Relaxed point defects in BiNb3O16KNa11 (Cm)

Each is one defect in a periodic cell, named by the atoms that it adds and removes. Nearby atoms may have rearranged, and its site needn't be the most stable one. Unless it was free, the lattice is the bulk crystal's, which may come from another functional.

One O vacancy (Bi4K4Na44Nb12O63), relaxed in r2SCANh:
127
Lattice="0 13.0421 0 -9.2137 -6.521 -6.5972 -0.2495 0 13.272" pbc="T T T"
K -8.294 -0.012 -4.98
Na -8.041 -3.218 -4.912
Na -8.038 3.182 -4.917
Nb -8.088 6.495 -4.795
O -8.222 -5.129 -3.586
O -8.181 5.08 -3.59
Na -5.775 4.79 -3.344
Na -5.791 -1.688 -3.241
Na -5.802 1.651 -3.223
Na -5.991 8.059 -3.182
O -8.146 -1.556 -2.985
O -8.146 1.531 -2.991
Na -3.57 -0.015 -1.677
Na -3.475 3.172 -1.708
Na -8.136 3.335 -1.698
Bi -3.358 6.469 -1.739
Na -8.15 -3.324 -1.64
Bi -8.09 -0.008 -1.634
Na -8.249 6.525 -1.622
Na -3.455 9.822 -1.565
O -6.029 -0.013 -1.55
O -5.65 -3.625 -1.429
O -5.749 3.554 -1.421
O -5.84 6.504 -1.283
O -3.052 -1.606 -0.097
O -3.054 1.612 -0.124
Nb -5.947 4.813 -0.052
O -7.81 4.853 -0.061
O -3.665 5.192 -0.054
O -7.761 -4.85 -0.046
Na -5.884 -1.683 0.008
Na -5.882 1.683 0.012
Nb -1.209 1.758 -0.012
Na -1.2 4.886 -0.015
Na -1.209 8.147 0.004
Nb -1.209 11.275 -0.008
O -8.356 -1.385 0.063
O -8.348 1.384 0.068
Nb -5.888 8.243 0.054
O -3.744 8.005 0.226
O -0.952 -0.024 1.307
O -1.121 2.97 1.411
O -5.777 3.6 1.4
O -5.647 6.533 1.369
O -1.109 10.069 1.412
O -5.836 -3.529 1.456
O -6.315 -0.013 1.597
K -3.736 0.022 1.645
Na -3.507 3.291 1.634
O -1.669 6.548 1.603
Na -8.163 -3.317 1.715
Na -8.133 3.318 1.716
K -8.42 6.53 1.669
Na -3.526 9.846 1.723
Nb -8.159 -0.009 1.832
Nb -3.529 6.615 1.806
O -8.266 -1.422 3.042
O -8.217 1.418 3.04
O -3.636 5.147 2.997
O -3.613 7.963 3.1
Na -5.899 -1.693 3.306
Na -5.892 1.7 3.324
Na -5.916 4.921 3.328
Na -1.277 4.881 3.304
Na -1.244 8.191 3.327
Na -1.273 1.687 3.393
Na -5.931 8.195 3.414
Na -1.26 11.389 3.38
O -3.587 -1.541 3.626
O -8.27 -4.981 3.66
O -3.596 1.548 3.65
O -8.268 4.97 3.654
Na -8.246 -3.173 4.944
Na -3.593 3.385 4.917
Na -3.694 6.523 4.949
Na -3.575 9.675 4.902
Na -8.321 -0.016 4.974
Bi -3.538 -0.004 4.989
Na -8.215 3.204 4.996
Bi -8.214 6.515 5.005
O -1.477 0.006 5.071
O -6.155 6.519 5.102
O -5.832 -2.98 5.239
O -1.202 3.574 5.226
O -5.729 -0.015 5.267
O -5.822 2.972 5.266
O -1.069 6.533 5.252
O -1.16 9.497 5.25
O -3.176 8.138 6.544
Nb -6.006 -1.76 6.638
O -7.85 -1.638 6.559
O -7.84 1.604 6.552
Na -1.327 1.665 6.64
Nb -1.352 4.776 6.642
O -3.203 4.945 6.569
Nb -1.321 8.268 6.641
Na -1.25 11.399 6.633
O -8.475 -5.151 6.712
O -3.79 -1.39 6.668
O -3.803 1.374 6.707
Nb -5.993 1.752 6.66
Na -5.976 4.867 6.667
O -8.471 5.111 6.705
Na -6.032 8.174 6.664
O -5.737 -0.021 7.978
O -1.233 3.551 8.047
O -1.07 6.531 7.972
O -5.875 -2.986 8.063
O -5.914 2.958 8.092
O -1.258 9.465 8.101
Na -3.567 9.898 8.089
O -1.796 -0.004 8.245
O -6.459 6.529 8.304
K -3.843 6.575 8.319
Na -3.613 3.319 8.371
Nb -3.649 -0.002 8.465
O -3.739 -1.458 9.654
O -3.757 1.389 9.693
Na -1.375 1.666 9.952
Na -1.338 4.823 10.017
Na -1.37 11.385 9.957
Na -1.155 8.217 10.08
O -3.668 4.875 10.164
O -1.495 6.512 11.647
O -1.329 10.028 11.846
O -1.184 -0.019 11.87
O -1.277 2.967 11.86
